Relaxed structures from a DFT study of Er on Al's site in GaAlAs2 (P-4m2)

They can include metastable forms and reference structures, such as a clean host or a free molecule. Learned potentials proposed many of the starting structures, and made any amorphous part.

A periodic cell (Al11As24ErGa12), relaxed in r2SCAN:
48
Lattice="-4.0142 -8.0284 -5.6691 4.0142 -8.0284 5.6691 -8.0284 4.0142 5.6691" pbc="T T T"
Al -6.065 -6.038 -2.868
Er -2.002 -6.014 -2.809
As -2.039 -12.056 -1.458
As -5.993 -4.038 -1.461
As -6.015 -8.017 -1.416
As -2.008 -8.203 -1.264
As -1.994 -3.826 -1.263
Ga -0.041 -12.025 -0.051
Ga -7.991 -4.05 -0.052
Ga -8.028 -8.022 -0.004
Ga -4.051 -8.066 0.067
Ga 0.037 -8.06 0.052
Ga -4.045 -3.971 0.053
Ga 0.045 -3.956 0.062
As -0.165 -14.061 1.286
As -7.856 -2.008 1.282
As 0.006 -10.075 1.44
As -8.015 -6.019 1.419
As -4.007 -6.015 1.427
As 0.018 -6.008 1.407
As -4.046 -10.072 1.466
As -3.991 -1.974 1.466
As 0.029 -1.954 1.461
Al -2.01 -10.038 2.833
Al 2.003 -10.022 2.834
Al -10.012 -6.033 2.845
Al -6.013 -6.022 2.835
Al -1.982 -5.999 2.813
Al -5.991 -1.992 2.847
Al -6.051 -10.055 2.856
Al -1.978 -1.996 2.856
As -6.033 -12.062 4.249
As -6.031 -8.031 4.237
As -1.979 -8.007 4.199
As 1.972 -8.017 4.205
As -6.026 -4.015 4.241
As -2.011 -4.011 4.243
As -6.029 0.014 4.252
Ga 3.97 -8.056 5.613
Ga -3.982 -8.005 5.606
Ga -0.006 -8.029 5.669
Ga -4.019 -4.017 5.664
Ga -0.009 -4.016 5.668
As -4.032 -6.032 7.075
As -0.048 -6.024 7.082
As -4.017 -2.008 7.079
Al -2.038 -6.023 8.496
Al -6.019 -2.005 8.489

A periodic cell (Al11As24ErGa12, charge -2), relaxed in r2SCAN:
48
Lattice="-4.0142 -8.0284 -5.6691 4.0142 -8.0284 5.6691 -8.0284 4.0142 5.6691" pbc="T T T"
Er -2.075 -6.162 -2.899
Al -6.059 -6.049 -2.88
As -2.044 -12.025 -1.529
As -5.996 -4.044 -1.468
As -5.953 -8.014 -1.426
As -1.948 -3.943 -1.356
As -1.981 -8.218 -1.173
Ga -7.941 -8.01 0.035
Ga -8 -4.017 -0.025
Ga -3.996 -3.993 0.001
Ga -4 -8.065 0.137
Ga 0.065 -8.056 0.114
As -0.241 -14.019 1.206
As -7.854 -2 1.29
As 0.013 -10.092 1.427
As -8.026 -5.977 1.422
As -4.012 -5.981 1.437
As 0.028 -5.995 1.403
As -3.983 -2.002 1.433
As -4.05 -10.108 1.468
As 0.021 -1.929 1.45
Al -1.999 -10.045 2.818
Al -6.017 -5.994 2.827
Al -1.97 -6.009 2.803
Al -10.016 -5.928 2.837
Al -5.976 -1.995 2.832
Al -1.974 -1.97 2.838
Al -6.044 -10.063 2.853
As 1.994 -8.053 4.187
As -5.995 -8.017 4.205
As -1.935 -8.016 4.176
As -2.014 -4.005 4.223
As -5.961 0.011 4.236
As -6.034 -12.056 4.257
As -6.034 -4.002 4.251
Ga -8.062 -7.981 5.559
Ga -3.916 -8.001 5.622
Ga 3.971 -8.04 5.633
Ga 0 -4.021 5.644
Ga 0.051 -8.025 5.692
Ga -4.026 -4.009 5.669
Ga -7.952 0.063 5.708
As -4.027 -6.006 7.068
As -0.055 -6.006 7.081
As -4.014 -2.026 7.081
Al -6.019 -6.044 8.494
Al -2.032 -6.013 8.496
Al -6.013 -2.035 8.479

A periodic cell (Al11As24ErGa12, charge -2, atomic moments summing to 0.8 μB), relaxed in r2SCAN:
48
Lattice="-4.0142 -8.0284 -5.6691 4.0142 -8.0284 5.6691 -8.0284 4.0142 5.6691" pbc="T T T"
Al -6.075 -6.043 -2.871
Er -2.112 -6.026 -2.874
As -2.042 -12.026 -1.495
As -5.967 -4.044 -1.465
As -5.988 -8.016 -1.409
As -1.951 -3.888 -1.266
As -1.974 -8.149 -1.242
Ga -3.997 -12.051 0.012
Ga -8.004 -8.011 0.012
Ga -7.96 -4.036 -0.026
Ga -4.012 -8.064 0.098
Ga 0.065 -8.071 0.098
Ga -3.995 -3.973 0.066
As -0.254 -14.059 1.211
As -7.907 -2.006 1.31
As -0.005 -10.105 1.447
As -8.028 -6.011 1.429
As -4.015 -6.009 1.435
As 0.018 -6.005 1.404
As -4.058 -10.084 1.467
As -4.018 -1.967 1.467
As 0.016 -1.921 1.467
Al -2.014 -10.05 2.83
Al 1.995 -10.084 2.839
Al -6.015 -6.018 2.835
Al -1.978 -5.997 2.807
Al -6.02 -1.99 2.849
Al -6.058 -10.06 2.853
Al -10.02 -5.966 2.853
Al -1.992 -1.987 2.85
As -6.018 -12.064 4.247
As -6.019 -8.032 4.228
As -1.97 -8.011 4.188
As 1.967 -8.045 4.166
As -6.021 -4.013 4.241
As -1.996 -4.008 4.235
As -6.015 0.017 4.255
Ga -8.068 -8 5.602
Ga -3.962 -8.016 5.628
Ga 0.013 -8.03 5.675
Ga -4.001 -4.023 5.676
Ga -7.955 0.073 5.769
As -4.05 -6.036 7.075
As -0.067 -6.032 7.085
As -4.025 -2.006 7.071
Al -2.051 -6.023 8.493
Al -6.022 -2.004 8.482
Ga -4.06 -4.048 11.263

A periodic cell (Al11As24ErGa12, charge -4), relaxed in r2SCAN:
48
Lattice="-4.0142 -8.0284 -5.6691 4.0142 -8.0284 5.6691 -8.0284 4.0142 5.6691" pbc="T T T"
Al -6.09 -6.043 -2.876
Er -2.182 -6.001 -2.909
Al -2.002 -9.918 -2.818
As -2.037 -12.002 -1.529
As -5.948 -4.048 -1.464
As -5.976 -8.01 -1.408
As -1.941 -8.105 -1.242
As -1.935 -3.904 -1.241
Ga -3.971 -12.054 0.019
Ga -7.989 -8.016 0.032
Ga -7.938 -4.023 -0.003
Ga -3.967 -8.051 0.112
Ga -3.966 -3.977 0.102
Ga 0.091 -3.925 0.149
Ga 0.084 -8.095 0.151
As -0.328 -14.075 1.164
As -7.936 -2.005 1.33
As -0.017 -10.16 1.443
As -8.042 -6.01 1.428
As 0.01 -6.006 1.399
As -4.053 -10.082 1.451
As -4.029 -6.01 1.455
As -4.041 -1.956 1.47
As 0.001 -1.875 1.465
Al -6.045 -10.054 2.837
Al -2.012 -10.063 2.825
Al 1.983 -10.145 2.832
Al -6.026 -6.017 2.841
Al -1.973 -6.001 2.805
Al -2.001 -1.974 2.844
Al -6.037 -1.992 2.857
As 1.972 -8.07 4.122
As -6.009 -12.06 4.23
As -6.014 -8.038 4.221
As -1.964 -8.022 4.173
As -6.019 -4.016 4.247
As -1.98 -4.003 4.219
As -6.011 0.02 4.257
Ga -8.067 -8.022 5.597
Ga -3.941 -8.028 5.65
Ga 0.04 -8.025 5.677
Ga -3.98 -4.026 5.683
As -4.07 -6.038 7.073
As -0.091 -6.033 7.085
As -4.03 -2.011 7.075
Al -2.066 -6.028 8.487
Al -6.032 -2 8.472
Ga -4.057 -4.048 11.243

A periodic cell (Al11As24ErGa12, charge -4, atomic moments summing to 0.8 μB), relaxed in r2SCAN:
48
Lattice="-4.0142 -8.0284 -5.6691 4.0142 -8.0284 5.6691 -8.0284 4.0142 5.6691" pbc="T T T"
Er -2.42 -5.934 -2.872
Al -5.882 -6.044 -2.837
As -2.067 -11.984 -1.539
As -5.94 -4.037 -1.451
As -5.999 -8.021 -1.399
As -1.924 -8.09 -1.312
As -1.943 -3.864 -1.205
Ga -3.962 -12.072 0.048
Ga -3.957 -8.053 0.027
Ga -8.01 -8.042 0.02
Ga -7.925 -3.963 0.024
Ga -3.979 -3.966 0.094
Ga 0.069 -3.924 0.161
As -0.355 -14.076 0.966
As -0.015 -10.174 1.429
As -8.028 -6.014 1.412
As -4.003 -6.026 1.425
As 0.006 -6.013 1.418
As -4.034 -10.062 1.453
As -8.052 -1.973 1.455
As -4.053 -1.961 1.508
As -0.007 -1.873 1.463
Al 1.982 -10.151 2.822
Al -6.03 -10.058 2.848
Al -2.001 -10.071 2.833
Al -6.001 -6.003 2.811
Al -1.976 -6.01 2.824
Al 1.984 -6.021 2.839
Al -10.024 -5.931 2.822
Al -6.065 -1.979 2.873
Al -2.008 -1.99 2.868
As 1.923 -8.096 4.11
As -5.976 -12.076 4.216
As -5.987 -8.011 4.199
As -1.978 -8.036 4.208
As -5.989 -4.018 4.243
As -1.968 -4.013 4.243
As -6.03 0.029 4.276
Ga -8.062 -7.984 5.504
Ga -3.97 -8.053 5.685
Ga 0.03 -8.026 5.697
Ga -3.964 -4.029 5.709
Ga -7.943 -4.085 5.784
As -4.045 -6.051 7.1
As 0.017 -6.045 7.142
As -4.037 -2.013 7.123
Al -2.01 -6.039 8.482
Ga -4.051 -4.101 11.154

A periodic cell (Al11As24ErGa12, charge -3, atomic moments summing to 0.4 μB), relaxed in r2SCAN:
48
Lattice="-4.0142 -8.0284 -5.6691 4.0142 -8.0284 5.6691 -8.0284 4.0142 5.6691" pbc="T T T"
Er -2.115 -6.088 -2.902
Al -6.068 -6.038 -2.887
As -2.035 -12.007 -1.535
As -5.972 -4.041 -1.472
As -5.952 -8.006 -1.43
As -1.938 -3.913 -1.321
As -1.954 -8.166 -1.206
Ga -3.987 -12.039 -0.009
Ga -7.953 -8.006 0.022
Ga -7.965 -4.019 -0.015
Ga -3.979 -3.974 0.033
Ga -3.977 -8.054 0.124
Ga 0.086 -8.067 0.128
As -0.273 -14.027 1.183
As -7.888 -2 1.308
As 0.006 -10.115 1.434
As -8.026 -5.992 1.42
As -4.013 -5.983 1.434
As 0.025 -5.988 1.396
As -4.001 -1.975 1.444
As 0.02 -1.91 1.448
As -4.047 -10.091 1.461
Al -6.041 -10.057 2.843
Al -1.997 -10.05 2.817
Al -6.01 -5.996 2.824
Al -1.967 -5.998 2.797
Al -10.014 -5.913 2.836
Al -5.995 -1.991 2.835
Al -1.976 -1.97 2.835
As -6.015 -12.054 4.245
As -5.999 -8.02 4.203
As -1.942 -8.012 4.168
As 1.994 -8.045 4.157
As -6.017 -4.003 4.243
As -1.991 -4.001 4.22
As -5.979 0.019 4.239
Ga -8.059 -7.984 5.569
Ga -3.923 -8.012 5.63
Ga 0.053 -8.016 5.682
Ga -3.998 -4.016 5.672
Ga -7.947 0.08 5.741
As -4.038 -6.019 7.067
As -0.067 -6.008 7.075
As -4.015 -2.014 7.071
Al -6.022 -6.06 8.494
Al -2.039 -6.011 8.488
Al -6.014 -2.01 8.468
Ga -4.045 -4.026 11.28

A periodic cell (Al11As24ErGa12, charge -3, atomic moments summing to 1.2 μB), relaxed in r2SCAN:
48
Lattice="-4.0142 -8.0284 -5.6691 4.0142 -8.0284 5.6691 -8.0284 4.0142 5.6691" pbc="T T T"
Er -2.346 -5.978 -2.865
Al -5.875 -6.049 -2.84
As -2.057 -11.996 -1.543
As -5.941 -4.035 -1.454
As -5.988 -8.022 -1.403
As -1.936 -8.132 -1.284
As -1.92 -3.858 -1.255
Ga -3.965 -12.07 0.03
Ga -3.975 -8.065 0.038
Ga -7.992 -8.042 0.016
Ga -7.946 -3.988 -0.021
Ga -3.962 -3.967 0.049
Ga 0.083 -3.932 0.132
As -0.305 -14.045 0.994
As 0.012 -10.14 1.41
As -8.011 -6.004 1.399
As -3.982 -6.016 1.4
As 0.018 -6.017 1.412
As -7.999 -2.002 1.407
As -4.025 -10.075 1.453
As -4.025 -1.974 1.491
As 0.011 -1.886 1.457
Al -6.027 -10.062 2.847
Al -1.986 -10.063 2.824
Al -5.983 -5.999 2.797
Al -1.973 -6.016 2.822
Al 1.996 -6.032 2.836
Al -10.009 -5.943 2.819
Al -6.04 -1.978 2.859
Al -1.993 -1.984 2.866
As 1.938 -8.075 4.147
As -5.99 -12.08 4.22
As -5.974 -8.007 4.184
As -1.97 -8.034 4.21
As -6.001 -4.016 4.24
As -1.97 -4.013 4.244
As -6.01 0.024 4.265
Ga -8.051 -7.966 5.486
Ga -3.962 -8.047 5.67
Ga 0.022 -8.031 5.701
Ga -3.985 -4.022 5.677
Ga -7.955 -4.069 5.762
As -4.015 -6.035 7.079
As 0.039 -6.041 7.129
As -4.025 -2.027 7.111
Al -6.024 -6.079 8.485
Al -1.991 -6.042 8.477
Ga -4.051 -4.084 11.184

A periodic cell (Al11As24ErGa12, charge -1, atomic moments summing to 0.4 μB), relaxed in r2SCAN:
48
Lattice="-4.0142 -8.0284 -5.6691 4.0142 -8.0284 5.6691 -8.0284 4.0142 5.6691" pbc="T T T"
Al -6.057 -6.052 -2.88
Er -2.051 -6.095 -2.85
As -2.035 -12.047 -1.501
As -5.988 -4.044 -1.479
As -5.972 -8.017 -1.414
As -1.949 -3.895 -1.321
As -1.99 -8.216 -1.219
Ga -7.98 -8.006 0.006
Ga -7.984 -4.026 -0.046
Ga -4.008 -3.98 0.01
Ga -4.02 -8.07 0.108
Ga 0.058 -8.059 0.08
As -0.201 -14.04 1.237
As -7.87 -2.002 1.295
As 0.014 -10.083 1.434
As -8.012 -5.992 1.418
As -4.002 -5.993 1.423
As 0.029 -5.999 1.401
As -3.983 -1.993 1.448
As -4.047 -10.096 1.473
As 0.033 -1.939 1.456
Al -1.999 -10.037 2.822
Al -10.006 -5.99 2.84
Al -6.005 -6.01 2.825
Al -1.971 -6.006 2.801
Al -5.984 -1.992 2.83
Al -1.97 -1.98 2.843
Al -6.048 -10.057 2.856
As -6.028 -12.062 4.25
As -5.998 -8.022 4.222
As -1.946 -8.01 4.188
As 1.983 -8.041 4.191
As -6.029 -4.007 4.237
As -2.009 -4.007 4.225
As -5.987 0.014 4.238
Ga -8.054 -7.992 5.581
Ga -3.938 -7.999 5.615
Ga 3.973 -8.048 5.613
Ga 0.002 -4.017 5.65
Ga 0.027 -8.032 5.68
Ga -4.02 -4.008 5.657
Ga -7.951 0.066 5.717
As -4.023 -6.012 7.068
As -0.044 -6.014 7.076
As -4.008 -2.007 7.071
Al -6.014 -6.03 8.492
Al -2.029 -6.016 8.489
Al -6.008 -2.027 8.476

A periodic cell (Al23As48ErGa24), relaxed in r2SCAN:
96
Lattice="8.0284 0 -11.3381 4.0142 12.0426 -5.6691 8.0284 4.0142 11.3381" pbc="T T T"
Al 10.051 10.037 -14.168
As 10.039 8.03 -12.756
As 10.041 12.047 -12.759
As 14.052 11.853 -12.623
Ga 8.032 8.028 -11.333
Ga 12.042 8.026 -11.331
Ga 12.018 12.007 -11.29
As 7.833 2.009 -10.056
As 8.034 6.024 -9.91
As 12.037 6.019 -9.911
As 8.025 10.037 -9.918
As 12.036 10.007 -9.884
As 16.05 14.043 -9.924
Er 10.032 2.005 -8.508
Al 6.027 6.024 -8.499
Al 10.036 6.082 -8.486
Al 6.021 10.037 -8.504
Al 10.031 10.036 -8.506
Al 14.058 10.033 -8.491
As 6.027 4.015 -7.089
As 6.025 8.032 -7.088
As 14.051 8.028 -7.08
As 10.034 8.069 -7.073
As 6.024 12.044 -7.091
As 10.064 12.039 -7.124
As 14.06 12.046 -7.09
As 10.04 4.202 -6.955
Ga 4.018 0 -5.67
Ga 4.024 4.01 -5.662
Ga 4.019 8.03 -5.665
Ga 8.027 8.042 -5.663
Ga 12.046 8.038 -5.659
Ga 8.067 12.022 -5.713
Ga 16.067 12.044 -5.668
Ga 12.049 12.054 -5.677
Ga 8.006 4.055 -5.623
Ga 12.071 4.053 -5.618
As 12.035 10.055 -4.255
As 16.085 14.056 -4.253
As 4.021 2.005 -4.244
As 8.032 2.01 -4.249
As 4.012 6.021 -4.249
As 8.022 6.057 -4.219
As 12.066 6.053 -4.208
As 4.023 10.038 -4.247
As 8.028 10.047 -4.242
As 16.058 10.039 -4.247
As 12.104 14.052 -4.244
Al 14.04 10.065 -2.854
Al 2.016 2.01 -2.831
Al 6.028 2.011 -2.84
Al 10.037 2.009 -2.833
Al 2.008 6.025 -2.835
Al 6.018 6.024 -2.838
Al 10.04 6.032 -2.823
Al 14.07 6.039 -2.814
Al 6.024 9.979 -2.821
Al 10.036 10.044 -2.833
Al 10.104 14.053 -2.84
Al 14.093 14.054 -2.829
As 6.05 4.026 -1.451
As 14.024 3.992 -1.459
As 2.01 4.02 -1.42
As 10.035 4.018 -1.424
As 6.018 7.992 -1.407
As 10.028 8.04 -1.416
As 14.026 8.07 -1.446
As 10.037 12.047 -1.416
As 14.056 12.05 -1.416
Ga 4.053 4.044 -0.042
Ga 8.033 4.014 0.003
Ga 12.04 4.021 -0.005
Ga 8.026 8.024 0.01
Ga 12.035 8.036 0.001
Ga 16.023 8.065 -0.042
Ga 8.056 11.999 0.048
Ga 12.047 12.042 0.001
As 4.21 2.011 1.294
As 8.009 6.017 1.426
As 11.988 6.026 1.42
As 12.051 10.036 1.426
As 12.045 14.05 1.419
As 8.059 10.005 1.466
Al 6.011 6.023 2.842
Al 10.004 6.021 2.843
Al 13.987 6.024 2.823
Al 10.027 14.031 2.813
Al 10.062 10.021 2.863
As 6.023 4.016 4.254
As 10.038 4.016 4.253
As 10.043 8.019 4.266
As 10.043 12.042 4.251
Ga 12.005 16.028 5.62
Ga 8.031 4.018 5.673
Ga 8.031 8.028 5.678
As 8.037 6.023 7.1

A periodic cell (Al11As24ErGa12), relaxed in HSE06:
48
Lattice="-4.0142 -8.0284 -5.6691 4.0142 -8.0284 5.6691 -8.0284 4.0142 5.6691" pbc="T T T"
Al -6.071 -6.039 -2.866
Er -2.002 -6.013 -2.811
As -2.041 -12.059 -1.456
As -5.991 -4.04 -1.458
As -6.02 -8.02 -1.415
As -2.005 -8.229 -1.251
As -1.994 -3.798 -1.251
Ga -0.042 -12.019 -0.055
Ga -7.993 -4.049 -0.057
Ga -8.029 -8.026 0.002
Ga -4.053 -8.065 0.066
Ga 0.039 -8.064 0.061
Ga -4.045 -3.972 0.059
Ga 0.045 -3.955 0.064
As -0.192 -14.058 1.267
As -7.826 -2.009 1.266
As 0.008 -10.077 1.444
As -8.019 -6.018 1.417
As -4.01 -6.018 1.43
As 0.013 -6.007 1.408
As -4.042 -10.069 1.46
As -3.985 -1.97 1.458
As 0.029 -1.959 1.461
Al -2.01 -10.043 2.833
Al 2.005 -10.008 2.836
Al -10.014 -6.043 2.846
Al -6.018 -6.021 2.836
Al -1.986 -6 2.815
Al -5.979 -1.993 2.845
Al -6.045 -10.053 2.852
Al -1.979 -1.997 2.855
As -6.035 -12.061 4.244
As -6.029 -8.031 4.235
As -1.982 -8.01 4.196
As 1.976 -8.011 4.209
As -6.027 -4.013 4.243
As -2.008 -4.01 4.242
As -6.027 0.012 4.252
Ga 3.971 -8.06 5.615
Ga -3.979 -8.002 5.607
Ga -0.007 -8.025 5.665
Ga -4.018 -4.014 5.663
Ga -0.01 -4.019 5.672
As -4.032 -6.028 7.073
As -0.049 -6.026 7.084
As -4.017 -2.01 7.084
Al -2.039 -6.025 8.496
Al -6.023 -2.004 8.489

A periodic cell (Al11As24ErGa12, charge -2), relaxed in HSE06:
48
Lattice="-4.0142 -8.0284 -5.6691 4.0142 -8.0284 5.6691 -8.0284 4.0142 5.6691" pbc="T T T"
Er -2.078 -6.155 -2.9
Al -6.059 -6.065 -2.883
As -2.048 -12.029 -1.533
As -6.006 -4.051 -1.486
As -5.942 -8.02 -1.416
As -1.949 -3.936 -1.345
As -1.98 -8.22 -1.162
Ga -7.937 -8.009 0.03
Ga -8.001 -4.019 -0.026
Ga -4.011 -3.986 -0.01
Ga -4 -8.067 0.149
Ga 0.067 -8.065 0.122
As -0.247 -14.012 1.197
As -7.851 -1.996 1.285
As 0.015 -10.1 1.439
As -8.02 -5.98 1.423
As -4.009 -5.971 1.427
As 0.029 -5.994 1.4
As -3.985 -2.009 1.441
As -4.057 -10.115 1.476
As 0.032 -1.932 1.452
Al -2.001 -10.036 2.822
Al -6.011 -6.003 2.828
Al -1.972 -6.012 2.798
Al -10.009 -5.927 2.842
Al -5.98 -1.99 2.834
Al -1.97 -1.966 2.835
Al -6.053 -10.064 2.857
As -5.986 -8.023 4.213
As -1.924 -8.009 4.182
As 1.988 -8.05 4.192
As -6.042 -4.004 4.242
As -2.023 -4.004 4.214
As -5.962 0.015 4.241
As -6.034 -12.06 4.257
Ga -8.06 -7.974 5.55
Ga -3.908 -7.993 5.622
Ga 3.971 -8.04 5.632
Ga -0.007 -4.016 5.637
Ga 0.05 -8.031 5.7
Ga -4.035 -4.013 5.661
Ga -7.95 0.063 5.707
As -4.025 -6.005 7.073
As -0.05 -6.001 7.074
As -4.014 -2.026 7.071
Al -6.017 -6.039 8.5
Al -2.026 -6.013 8.494
Al -6.01 -2.038 8.476

A periodic cell (Al11As24ErGa12, charge -4), relaxed in HSE06:
48
Lattice="-4.0142 -8.0284 -5.6691 4.0142 -8.0284 5.6691 -8.0284 4.0142 5.6691" pbc="T T T"
Al -6.087 -6.048 -2.872
Er -2.185 -5.996 -2.925
Al -1.995 -9.921 -2.807
As -2.04 -12.007 -1.525
As -5.952 -4.048 -1.466
As -5.978 -8.02 -1.409
As -1.945 -8.097 -1.237
As -1.94 -3.908 -1.23
Ga -3.978 -12.054 0.017
Ga -7.993 -8.008 0.029
Ga -7.941 -4.034 -0.004
Ga -3.975 -8.055 0.112
Ga 0.08 -8.095 0.147
Ga -3.976 -3.971 0.105
Ga 0.087 -3.926 0.148
As -0.339 -14.074 1.149
As -7.921 -2.011 1.317
As -8.037 -6.012 1.437
As -4.023 -6.009 1.445
As 0.013 -6.008 1.392
As -4.059 -10.087 1.455
As -0.011 -10.15 1.454
As -4.041 -1.951 1.478
As 0.015 -1.882 1.471
Al -6.053 -10.056 2.838
Al -2.014 -10.058 2.827
Al 1.992 -10.146 2.838
Al -6.018 -6.021 2.84
Al -1.972 -5.997 2.798
Al -1.996 -1.979 2.84
Al -6.038 -1.99 2.859
As 1.965 -8.069 4.123
As -6.006 -12.059 4.234
As -6.01 -8.041 4.225
As -1.962 -8.011 4.173
As -6.02 -4.016 4.246
As -1.983 -4.005 4.219
As -6.017 0.022 4.259
Ga -8.066 -8.01 5.597
Ga -3.94 -8.026 5.651
Ga 0.036 -8.028 5.678
Ga -3.982 -4.025 5.684
As -4.062 -6.037 7.074
As -0.083 -6.033 7.083
As -4.032 -2.005 7.066
Al -2.06 -6.025 8.487
Al -6.03 -2.002 8.47
Ga -4.058 -4.056 11.241

A periodic cell (Al11As24ErGa12, charge -3, net moment 1 μB), relaxed in HSE06:
48
Lattice="-4.0142 -8.0284 -5.6691 4.0142 -8.0284 5.6691 -8.0284 4.0142 5.6691" pbc="T T T"
Er -2.124 -6.081 -2.916
Al -6.063 -6.045 -2.883
As -2.039 -12.009 -1.535
As -5.974 -4.041 -1.478
As -5.95 -8.015 -1.424
As -1.938 -3.912 -1.306
As -1.957 -8.162 -1.199
Ga -3.995 -12.044 -0.012
Ga -7.955 -8.005 0.019
Ga -7.966 -4.023 -0.018
Ga -3.986 -3.973 0.035
Ga -3.982 -8.055 0.13
Ga 0.086 -8.071 0.128
As -0.282 -14.026 1.17
As -7.876 -1.998 1.295
As 0.009 -10.115 1.441
As -8.018 -5.995 1.421
As -4.006 -5.981 1.429
As 0.027 -5.992 1.392
As -4.004 -1.974 1.447
As -4.054 -10.099 1.461
As 0.031 -1.912 1.454
Al -6.047 -10.058 2.845
Al -2.002 -10.044 2.817
Al -6.004 -6.003 2.826
Al -1.965 -5.995 2.796
Al -10.005 -5.913 2.842
Al -5.997 -1.987 2.837
Al -1.976 -1.97 2.829
As -6.014 -12.054 4.246
As -5.993 -8.024 4.211
As -1.935 -8.006 4.17
As 1.987 -8.044 4.158
As -6.022 -4.004 4.238
As -1.999 -3.996 4.217
As -5.983 0.022 4.242
Ga -8.059 -7.979 5.565
Ga -3.917 -8.004 5.628
Ga 0.05 -8.017 5.686
Ga -4.004 -4.015 5.669
Ga -7.945 0.079 5.747
As -4.035 -6.016 7.069
As -0.058 -6.008 7.077
As -4.015 -2.01 7.064
Al -6.018 -6.062 8.498
Al -2.035 -6.009 8.487
Al -6.012 -2.011 8.466
Ga -4.047 -4.031 11.277

A periodic cell (Al11As24ErGa12, charge -1, net moment 1 μB), relaxed in HSE06:
48
Lattice="-4.0142 -8.0284 -5.6691 4.0142 -8.0284 5.6691 -8.0284 4.0142 5.6691" pbc="T T T"
Al -6.061 -6.046 -2.878
Er -2.049 -6.086 -2.848
As -2.037 -12.047 -1.493
As -5.983 -4.042 -1.471
As -5.984 -8.018 -1.422
As -1.959 -3.857 -1.299
As -1.988 -8.24 -1.213
Ga -7.986 -8.013 0.008
Ga -7.983 -4.027 -0.044
Ga -4.013 -3.982 0.026
Ga -4.024 -8.066 0.098
Ga 0.057 -8.062 0.081
As -0.221 -14.04 1.223
As -7.842 -2.001 1.282
As 0.02 -10.083 1.436
As -8.013 -5.998 1.416
As -4.004 -6.001 1.431
As 0.03 -6.001 1.403
As -3.978 -1.983 1.443
As -4.041 -10.087 1.464
As 0.033 -1.946 1.453
Al -6.04 -10.057 2.849
Al -1.996 -10.044 2.819
Al -10.005 -5.999 2.837
Al -6.009 -6.009 2.827
Al -1.97 -6.004 2.803
Al -5.974 -1.994 2.832
Al -1.97 -1.985 2.842
As -6.025 -12.058 4.246
As -6.004 -8.024 4.217
As -1.957 -8.013 4.178
As 1.988 -8.034 4.194
As -6.026 -4.007 4.241
As -2.002 -4.008 4.229
As -5.99 0.013 4.237
Ga -8.057 -7.989 5.581
Ga -3.942 -8 5.611
Ga 0.019 -8.028 5.667
Ga -4.015 -4.008 5.658
Ga 0.003 -4.021 5.658
Ga -7.955 0.062 5.717
As -4.021 -6.014 7.065
As -0.046 -6.023 7.077
As -4.008 -2.011 7.076
Al -6.01 -6.016 8.493
Al -2.029 -6.016 8.489
Al -6.009 -2.021 8.48
Ga -4.05 -4.038 11.283

A periodic cell (Al11As24ErGa12), relaxed in DD-RSH-CAM:
48
Lattice="-4.0142 -8.0284 -5.6691 4.0142 -8.0284 5.6691 -8.0284 4.0142 5.6691" pbc="T T T"
Al -6.069 -6.041 -2.868
Er -2 -6.013 -2.81
As -2.04 -12.056 -1.466
As -5.991 -4.042 -1.468
As -6.017 -8.021 -1.422
As -2.005 -8.223 -1.257
As -1.994 -3.804 -1.258
Ga -0.043 -12.022 -0.054
Ga -7.992 -4.049 -0.056
Ga -8.028 -8.024 -0.001
Ga -4.052 -8.065 0.066
Ga 0.038 -8.064 0.06
Ga -4.046 -3.971 0.057
Ga 0.044 -3.954 0.064
As -0.185 -14.06 1.277
As -7.83 -2.009 1.275
As 0.007 -10.078 1.449
As -8.017 -6.017 1.424
As -4.008 -6.016 1.432
As 0.015 -6.007 1.411
As -4.046 -10.07 1.47
As -3.987 -1.972 1.47
As 0.033 -1.954 1.467
Al -2.011 -10.041 2.833
Al 2.003 -10.014 2.835
Al -10.013 -6.037 2.846
Al -6.015 -6.022 2.836
Al -1.984 -5.999 2.813
Al -5.983 -1.991 2.848
Al -6.049 -10.055 2.855
Al -1.976 -1.998 2.854
As -6.035 -12.061 4.243
As -6.03 -8.032 4.232
As -1.98 -8.007 4.191
As 1.974 -8.014 4.198
As -6.028 -4.014 4.237
As -2.008 -4.011 4.237
As -6.03 0.014 4.248
Ga 3.969 -8.059 5.614
Ga -3.979 -8.003 5.607
Ga -0.006 -8.027 5.666
Ga -4.018 -4.016 5.663
Ga -0.008 -4.018 5.672
As -4.034 -6.031 7.079
As -0.052 -6.026 7.091
As -4.018 -2.009 7.086
Al -2.042 -6.023 8.497
Al -6.022 -2.004 8.489

A periodic cell (Al11As24ErGa12, charge -2), relaxed in DD-RSH-CAM:
48
Lattice="-4.0142 -8.0284 -5.6691 4.0142 -8.0284 5.6691 -8.0284 4.0142 5.6691" pbc="T T T"
Er -2.085 -6.151 -2.897
Al -6.067 -6.066 -2.882
As -2.048 -12.032 -1.537
As -6.008 -4.051 -1.494
As -5.94 -8.02 -1.42
As -1.941 -3.923 -1.337
As -1.982 -8.235 -1.161
Ga -7.936 -8.007 0.028
Ga -7.999 -4.022 -0.028
Ga -4.013 -3.984 -0.012
Ga 0.07 -8.064 0.122
Ga -4.005 -8.069 0.153
As -0.265 -14.012 1.192
As -7.843 -1.993 1.284
As 0.014 -10.099 1.444
As -8.017 -5.983 1.43
As -4.009 -5.97 1.429
As 0.029 -5.993 1.408
As -3.983 -2.011 1.449
As -4.059 -10.117 1.486
As 0.032 -1.929 1.456
Al -2.001 -10.035 2.823
Al -6.007 -6.005 2.829
Al -1.973 -6.012 2.799
Al -10.007 -5.936 2.84
Al -5.978 -1.989 2.835
Al -1.969 -1.967 2.838
Al -6.056 -10.063 2.86
As -5.985 -8.023 4.211
As -1.919 -8.009 4.176
As 1.982 -8.049 4.182
As -6.042 -4.004 4.233
As -2.026 -4.005 4.209
As -5.961 0.015 4.237
As -6.032 -12.061 4.251
Ga -8.06 -7.971 5.548
Ga -3.904 -7.988 5.618
Ga 3.967 -8.041 5.624
Ga -0.008 -4.014 5.635
Ga 0.049 -8.033 5.702
Ga -4.036 -4.014 5.66
Ga -7.941 0.065 5.713
As -4.024 -6.006 7.08
As -0.053 -6 7.075
As -4.013 -2.023 7.073
Al -6.017 -6.038 8.498
Al -2.025 -6.015 8.494
Al -6.007 -2.037 8.475
